Relaxed structures: I4/mcm CoSn2(110) on Pnma MoO3(100)

3 cells of CoSn2(110) on 5 of MoO3(100), with [001] along [011]; the film is strained by +2.7% and −3.1% in the plane and +0.3% along its normal. The learned potential PET-MAD placed the film on the substrate, for up to three pairs of terminations. DFT then relaxed up to 6 Å on each side of the interface, with the rest of the substrate held and the rest of the film rigid, and the same atoms of each slab alone.

The strained slab of I4/mcm CoSn2(110) alone (18 Co and 36 Sn atoms), relaxed in r2SCAN+rVV10:
54
Lattice="3.6869 3.9015 0 -11.0606 7.8029 0 0 0 25.6" pbc="T T F"
Sn 1.546 3.246 6.797
Sn -3.369 4.546 6.797
Sn -8.285 5.846 6.797
Co -0.911 3.89 7.772
Co -5.827 5.19 7.772
Co 0.937 5.841 7.806
Co -3.979 7.141 7.806
Co -8.895 8.441 7.806
Co -7.056 10.392 7.772
Sn -0.291 1.289 8.093
Sn -1.521 6.491 8.094
Sn -6.436 7.791 8.094
Sn -2.361 3.451 9.856
Sn 0.545 4.328 9.855
Sn -4.371 5.629 9.855
Sn -9.287 6.929 9.855
Sn -3.59 8.653 9.856
Sn -8.506 9.954 9.856
Sn -0.293 1.288 11.219
Sn -1.522 6.49 11.219
Sn -6.437 7.79 11.219
Co -0.907 3.89 12.071
Co -5.822 5.191 12.071
Co 0.938 5.839 12.052
Co -3.978 7.14 12.052
Co -8.894 8.44 12.052
Co -7.051 10.393 12.071
Sn 1.55 3.237 12.808
Sn -3.366 4.538 12.808
Sn -4.595 9.74 12.808
Sn -1.297 2.369 14.277
Sn -0.522 5.411 14.278
Sn -5.438 6.711 14.278
Sn -2.526 7.571 14.277
Sn -10.353 8.012 14.278
Sn -7.442 8.872 14.277
Sn 1.552 3.238 15.794
Sn -3.364 4.539 15.794
Sn -4.593 9.741 15.794
Co -2.75 1.942 16.432
Co -0.903 3.89 16.422
Co -5.819 5.19 16.422
Co -3.979 7.144 16.432
Co -8.895 8.444 16.432
Co -7.048 10.392 16.422
Sn -0.294 1.289 17.324
Sn -1.523 6.491 17.324
Sn -6.438 7.791 17.324
Sn -2.327 3.405 18.743
Sn 0.516 4.38 18.74
Sn -4.4 5.681 18.74
Sn -9.315 6.981 18.74
Sn -3.556 8.607 18.743
Sn -8.472 9.908 18.743

The interface (18 Co, 30 Mo, 90 O and 36 Sn atoms), relaxed in r2SCAN+rVV10:
174
Lattice="3.6869 3.9015 0 -11.0606 7.8029 0 0 0 48" pbc="T T F"
O -2.768 4.014 6.823
O 0.919 4.014 6.823
O -10.141 7.915 6.823
O -6.454 7.915 6.823
O -2.768 7.915 6.823
Mo -2.768 4.184 8.48
Mo 0.919 4.184 8.48
Mo -10.141 8.085 8.48
Mo -6.454 8.085 8.48
Mo -2.767 8.085 8.48
O -2.769 2.015 8.696
O 0.918 2.015 8.696
O -6.456 5.917 8.696
O -2.769 5.917 8.696
O -6.456 9.818 8.696
O -4.612 3.886 9.021
O -0.925 3.886 9.021
O 2.762 3.886 9.021
O -8.299 7.788 9.021
O -4.612 7.788 9.021
O -2.769 3.903 10.858
O 0.917 3.903 10.858
O -10.143 7.804 10.858
O -6.456 7.804 10.858
O -2.769 7.804 10.858
O -0.927 1.88 11.158
O -4.614 5.781 11.158
O -0.927 5.781 11.158
O -8.3 9.682 11.158
O -4.614 9.682 11.158
Mo -4.61 3.609 11.386
Mo -0.923 3.609 11.386
Mo 2.764 3.609 11.386
Mo -8.297 7.511 11.386
Mo -4.61 7.511 11.386
O -4.609 3.767 13.05
O -0.922 3.767 13.05
O 2.765 3.767 13.05
O -8.296 7.669 13.05
O -4.609 7.669 13.05
O 0.922 1.817 13.645
O -6.452 5.718 13.645
O -2.765 5.718 13.645
O 0.922 5.718 13.645
O -6.452 9.62 13.645
Mo 0.922 1.651 15.311
Mo -6.452 5.553 15.311
Mo -2.765 5.553 15.311
Mo 0.922 5.553 15.311
Mo -6.452 9.454 15.311
O -2.765 3.819 15.534
O 0.922 3.819 15.534
O -10.139 7.721 15.534
O -6.452 7.721 15.534
O -2.765 7.721 15.534
O -0.922 1.95 15.842
O -8.295 5.852 15.842
O -4.609 5.852 15.842
O -0.922 5.852 15.842
O -8.296 9.753 15.842
O -2.765 1.951 17.662
O 0.922 1.951 17.662
O -6.452 5.853 17.662
O -2.765 5.853 17.662
O -6.452 9.754 17.662
O -4.609 3.984 17.97
O -0.922 3.984 17.97
O 2.765 3.984 17.97
O -8.296 7.885 17.97
O -4.609 7.885 17.97
Mo -0.922 2.25 18.192
Mo -8.296 6.152 18.192
Mo -4.609 6.152 18.192
Mo -0.922 6.152 18.192
Mo -8.296 10.053 18.192
O -0.922 2.085 19.858
O -8.295 5.986 19.858
O -4.609 5.986 19.858
O -0.922 5.986 19.858
O -8.296 9.888 19.858
O -2.765 4.035 20.453
O 0.922 4.035 20.453
O -10.139 7.937 20.453
O -6.452 7.937 20.453
O -2.765 7.937 20.453
Mo -2.761 4.183 22.114
Mo 0.924 4.173 22.116
Mo -10.14 8.063 22.114
Mo -6.449 8.072 22.114
Mo -2.771 8.084 22.115
O -2.757 2.03 22.339
O 0.913 2.022 22.336
O -6.443 5.947 22.33
O -2.759 5.942 22.332
O -6.457 9.84 22.337
O 2.769 3.931 22.727
O -4.603 3.958 22.732
O -0.922 3.955 22.698
O -8.302 7.858 22.739
O -4.606 7.875 22.689
O 0.923 3.846 24.446
O -2.76 3.902 24.498
O -10.138 7.774 24.52
O -6.454 7.799 24.464
O -2.765 7.8 24.469
O -0.946 1.881 24.828
Mo -4.613 3.7 24.948
O -8.28 5.843 24.855
O -4.6 5.848 24.874
O -0.902 5.833 24.878
O -8.296 9.702 24.9
Mo -0.911 3.658 24.967
Mo 2.764 3.687 24.976
Mo -8.289 7.621 24.969
Mo -4.62 7.629 24.996
O -0.811 3.787 26.672
O -4.69 3.898 26.689
O 2.706 3.88 26.724
O -8.208 7.746 26.739
O -4.652 7.815 26.696
Sn 1.4 5.186 28.108
Sn -2.941 5.995 28.062
Sn -5.576 4.822 28.573
Sn -7.483 6.973 28.572
Sn -1.305 4.031 29.282
Sn -7.672 10.973 29.437
Co -0.92 1.768 30.378
Co 0.973 3.795 30.354
Co -3.832 5.003 30.373
Co -9.066 6.531 30.407
Co -2.2 7.037 30.409
Co -7.043 8.603 30.385
Sn -4.62 7.831 30.586
Sn -9.529 9.068 30.831
Sn -3.429 2.459 30.948
Sn -5.476 4.739 32.407
Sn -7.416 6.907 32.383
Sn -0.53 3.365 32.48
Sn 2.375 4.252 32.514
Sn -2.553 5.58 32.501
Sn -6.666 9.921 32.582
Sn -3.373 2.538 33.941
Sn -4.602 7.74 33.941
Sn -9.518 9.04 33.941
Co -0.916 1.887 34.679
Co 0.928 3.836 34.698
Co -3.988 5.136 34.698
Co -8.903 6.436 34.698
Co -2.145 7.088 34.679
Co -7.061 8.389 34.679
Sn -1.528 4.488 35.435
Sn -6.444 5.789 35.435
Sn -7.673 10.991 35.435
Sn 0.553 2.299 36.873
Sn -4.362 3.599 36.873
Sn 1.298 5.357 36.894
Sn -3.617 6.658 36.894
Sn -8.533 7.958 36.894
Sn -5.591 8.802 36.873
Sn -1.479 4.487 38.666
Sn -6.395 5.787 38.666
Sn -7.624 10.989 38.666
Co -0.938 1.893 38.946
Co 0.963 3.818 38.92
Co -3.953 5.119 38.92
Co -8.869 6.419 38.92
Co -2.167 7.095 38.946
Co -7.083 8.395 38.946
Sn 1.133 1.745 40.376
Sn -3.783 3.045 40.376
Sn -5.012 8.247 40.376
Sn 1.756 4.869 41.206
Sn -3.16 6.17 41.206
Sn -8.076 7.47 41.206

The strained slab of I4/mcm CoSn2(110) alone (18 Co and 36 Sn atoms), relaxed in r2SCAN+rVV10:
54
Lattice="3.6869 3.9015 0 -11.0606 7.8029 0 0 0 26.88" pbc="T T F"
Sn 1.686 4.909 6.81
Sn -2.868 5.912 6.923
Sn -7.623 7.136 7.298
Sn -5.706 4.921 7.519
Sn -1.086 3.832 7.749
Sn -7.616 10.921 8.181
Co -0.92 1.776 9.229
Co 0.981 3.772 9.221
Co -3.873 5.059 9.22
Co -7.05 8.579 9.248
Co -9.036 6.502 9.257
Co -2.18 7.017 9.253
Sn -4.64 7.773 9.381
Sn -3.413 2.445 9.534
Sn -9.53 9.05 9.683
Sn -5.456 4.712 11.242
Sn -7.402 6.879 11.219
Sn -0.565 3.385 11.274
Sn 2.363 4.261 11.34
Sn -2.531 5.564 11.33
Sn -6.657 9.909 11.414
Sn -3.369 2.526 12.77
Sn -4.598 7.728 12.77
Sn -9.514 9.029 12.77
Co -0.913 1.875 13.508
Co 0.932 3.824 13.527
Co -3.984 5.125 13.527
Co -8.9 6.425 13.527
Co -2.142 7.077 13.508
Co -7.057 8.378 13.508
Sn -1.524 4.477 14.264
Sn -6.44 5.778 14.264
Sn -7.669 10.98 14.264
Sn 0.557 2.288 15.702
Sn -4.359 3.588 15.702
Sn 1.302 5.346 15.723
Sn -3.614 6.647 15.723
Sn -8.53 7.947 15.723
Sn -5.588 8.79 15.702
Sn -1.476 4.476 17.495
Sn -6.391 5.776 17.495
Sn -7.62 10.978 17.495
Co 0.966 3.807 17.749
Co -3.949 5.108 17.749
Co -8.865 6.408 17.749
Co -0.934 1.882 17.774
Co -2.163 7.084 17.774
Co -7.079 8.384 17.774
Sn 1.137 1.734 19.205
Sn -3.779 3.034 19.205
Sn -5.008 8.236 19.205
Sn 1.76 4.858 20.035
Sn -3.156 6.158 20.035
Sn -8.072 7.459 20.035

The interface (18 Co, 30 Mo, 90 O and 36 Sn atoms), relaxed in r2SCAN+rVV10:
174
Lattice="3.6869 3.9015 0 -11.0606 7.8029 0 0 0 48" pbc="T T F"
O -2.768 4.014 6.841
O 0.919 4.014 6.841
O -10.141 7.915 6.841
O -6.454 7.915 6.841
O -2.768 7.915 6.841
Mo -2.768 4.184 8.498
Mo 0.919 4.184 8.498
Mo -10.141 8.085 8.498
Mo -6.454 8.085 8.498
Mo -2.767 8.085 8.498
O -2.769 2.015 8.714
O 0.918 2.015 8.714
O -6.456 5.917 8.714
O -2.769 5.917 8.714
O -6.456 9.818 8.714
O -4.612 3.886 9.039
O -0.925 3.886 9.039
O 2.762 3.886 9.039
O -8.299 7.788 9.039
O -4.612 7.788 9.039
O -2.769 3.903 10.876
O 0.917 3.903 10.876
O -10.143 7.804 10.876
O -6.456 7.804 10.876
O -2.769 7.804 10.876
O -0.927 1.88 11.175
O -4.614 5.781 11.175
O -0.927 5.781 11.175
O -8.3 9.682 11.175
O -4.614 9.682 11.175
Mo -4.61 3.609 11.403
Mo -0.923 3.609 11.403
Mo 2.764 3.609 11.403
Mo -8.297 7.511 11.403
Mo -4.61 7.511 11.403
O -4.609 3.767 13.068
O -0.922 3.767 13.068
O 2.765 3.767 13.068
O -8.296 7.669 13.068
O -4.609 7.669 13.068
O 0.922 1.817 13.663
O -6.452 5.718 13.663
O -2.765 5.718 13.663
O 0.922 5.718 13.663
O -6.452 9.62 13.663
Mo 0.922 1.651 15.329
Mo -6.452 5.553 15.329
Mo -2.765 5.553 15.329
Mo 0.922 5.553 15.329
Mo -6.452 9.454 15.329
O -2.765 3.819 15.552
O 0.922 3.819 15.552
O -10.139 7.721 15.552
O -6.452 7.721 15.552
O -2.765 7.721 15.552
O -0.922 1.95 15.86
O -8.295 5.852 15.86
O -4.609 5.852 15.86
O -0.922 5.852 15.86
O -8.296 9.753 15.86
O -2.765 1.951 17.68
O 0.922 1.951 17.68
O -6.452 5.853 17.68
O -2.765 5.853 17.68
O -6.452 9.754 17.68
O -4.609 3.984 17.988
O -0.922 3.984 17.988
O 2.765 3.984 17.988
O -8.296 7.885 17.988
O -4.609 7.885 17.988
Mo -0.922 2.25 18.21
Mo -8.296 6.152 18.21
Mo -4.609 6.152 18.21
Mo -0.922 6.152 18.21
Mo -8.296 10.053 18.21
O -0.922 2.085 19.877
O -8.295 5.986 19.877
O -4.609 5.986 19.877
O -0.922 5.986 19.877
O -8.296 9.888 19.877
O -2.765 4.035 20.471
O 0.922 4.035 20.471
O -10.139 7.937 20.471
O -6.452 7.937 20.471
O -2.765 7.937 20.471
Mo -2.769 4.199 22.133
Mo 0.922 4.199 22.133
Mo -10.141 8.096 22.133
Mo -6.455 8.096 22.134
Mo -2.764 8.096 22.133
O -2.76 2.032 22.356
O 0.912 2.027 22.356
O -6.456 5.929 22.357
O -2.766 5.934 22.357
O -6.451 9.83 22.359
O -4.608 3.921 22.683
O -0.924 3.926 22.678
O 2.765 3.906 22.683
O -8.301 7.825 22.677
O -4.609 7.813 22.684
O -2.761 3.887 24.49
O 0.919 3.867 24.456
O -10.147 7.769 24.507
O -6.459 7.772 24.478
O -2.759 7.777 24.499
O -0.931 1.89 24.82
O -4.614 9.689 24.789
O -4.609 5.803 24.866
O -0.914 5.8 24.855
O -8.302 9.681 24.883
Mo -4.603 3.665 25.036
Mo -0.917 3.652 25.002
Mo 2.755 3.651 25.018
Mo -8.297 7.547 25.026
Mo -4.612 7.573 25.008
O -4.577 3.817 26.719
O -0.868 3.792 26.69
O 2.685 3.842 26.698
O -8.281 7.625 26.715
O -4.641 7.775 26.693
Sn 0.399 0.473 29.249
Sn -7.796 9.235 29.234
Sn -1.707 2.651 29.263
Sn -0.862 5.653 29.257
Sn -5.821 6.92 29.254
Sn -2.892 7.913 29.262
Sn 1.202 3.532 30.704
Sn -3.76 4.789 30.715
Sn -8.633 6.141 30.718
Co -4.354 7.411 31.539
Co -3.128 2.207 31.625
Co -1.28 4.155 31.574
Co -9.237 8.748 31.587
Co -7.399 10.699 31.615
Co -6.198 5.462 31.659
Sn -0.648 1.575 32.21
Sn -1.906 6.756 32.214
Sn -6.793 8.082 32.21
Sn 2.191 2.441 33.771
Sn -2.727 3.732 33.771
Sn 0.179 4.599 33.77
Sn -4.728 5.909 33.773
Sn -9.641 7.217 33.772
Sn -3.968 8.929 33.775
Sn -0.658 1.569 35.245
Sn -1.887 6.771 35.245
Sn -6.803 8.071 35.245
Co -3.115 2.22 35.983
Co -1.273 4.172 36.001
Co -6.188 5.473 36.001
Co -4.344 7.422 35.983
Co -9.26 8.722 35.983
Co -7.417 10.675 36.001
Sn 1.183 3.521 36.802
Sn -3.732 4.821 36.802
Sn -8.648 6.122 36.802
Sn 0.345 0.485 38.175
Sn -1.667 2.659 38.173
Sn -0.884 5.687 38.175
Sn -5.8 6.987 38.175
Sn -2.896 7.861 38.173
Sn -7.812 9.162 38.173
Sn 1.184 3.524 39.911
Sn -3.731 4.825 39.911
Sn -8.647 6.125 39.911
Co -1.274 4.168 40.212
Co -6.189 5.469 40.212
Co -7.418 10.671 40.212
Co -3.119 2.224 40.26
Co -4.348 7.426 40.26
Co -9.263 8.726 40.26
Sn -0.662 1.573 41.195
Sn -1.891 6.775 41.195
Sn -6.807 8.075 41.195

The strained slab of I4/mcm CoSn2(110) alone (18 Co and 36 Sn atoms), relaxed in r2SCAN+rVV10:
54
Lattice="3.6869 3.9015 0 -11.0606 7.8029 0 0 0 25.6" pbc="T T F"
Sn 0.367 0.435 6.827
Sn -1.692 2.702 6.827
Sn -0.862 5.636 6.827
Sn -5.778 6.937 6.827
Sn -2.921 7.904 6.827
Sn -7.837 9.204 6.827
Sn 1.18 3.518 8.252
Sn -3.736 4.818 8.252
Sn -8.652 6.119 8.252
Co -3.12 2.218 9.132
Co -4.349 7.42 9.132
Co -9.265 8.72 9.132
Co -1.277 4.169 9.154
Co -6.193 5.469 9.154
Co -7.422 10.671 9.154
Sn -0.663 1.567 9.76
Sn -1.892 6.769 9.76
Sn -6.807 8.069 9.76
Sn 2.18 2.431 11.316
Sn -2.735 3.731 11.316
Sn 0.18 4.605 11.316
Sn -4.736 5.905 11.316
Sn -9.652 7.206 11.316
Sn -3.964 8.933 11.316
Sn -0.664 1.566 12.785
Sn -1.893 6.768 12.785
Sn -6.809 8.068 12.785
Co -3.12 2.217 13.523
Co -1.278 4.169 13.542
Co -6.194 5.47 13.542
Co -4.349 7.419 13.523
Co -9.265 8.719 13.523
Co -7.423 10.672 13.542
Sn 1.178 3.517 14.343
Sn -3.738 4.818 14.343
Sn -8.654 6.118 14.343
Sn 0.339 0.482 15.716
Sn -1.673 2.656 15.714
Sn -0.89 5.684 15.716
Sn -5.806 6.984 15.716
Sn -2.902 7.858 15.714
Sn -7.817 9.158 15.714
Sn 1.179 3.521 17.452
Sn -3.737 4.822 17.452
Sn -8.653 6.122 17.452
Co -3.124 2.221 17.8
Co -1.279 4.165 17.753
Co -6.195 5.466 17.753
Co -4.353 7.423 17.8
Co -9.269 8.723 17.8
Co -7.424 10.668 17.753
Sn -0.668 1.57 18.736
Sn -1.897 6.771 18.736
Sn -6.813 8.072 18.736
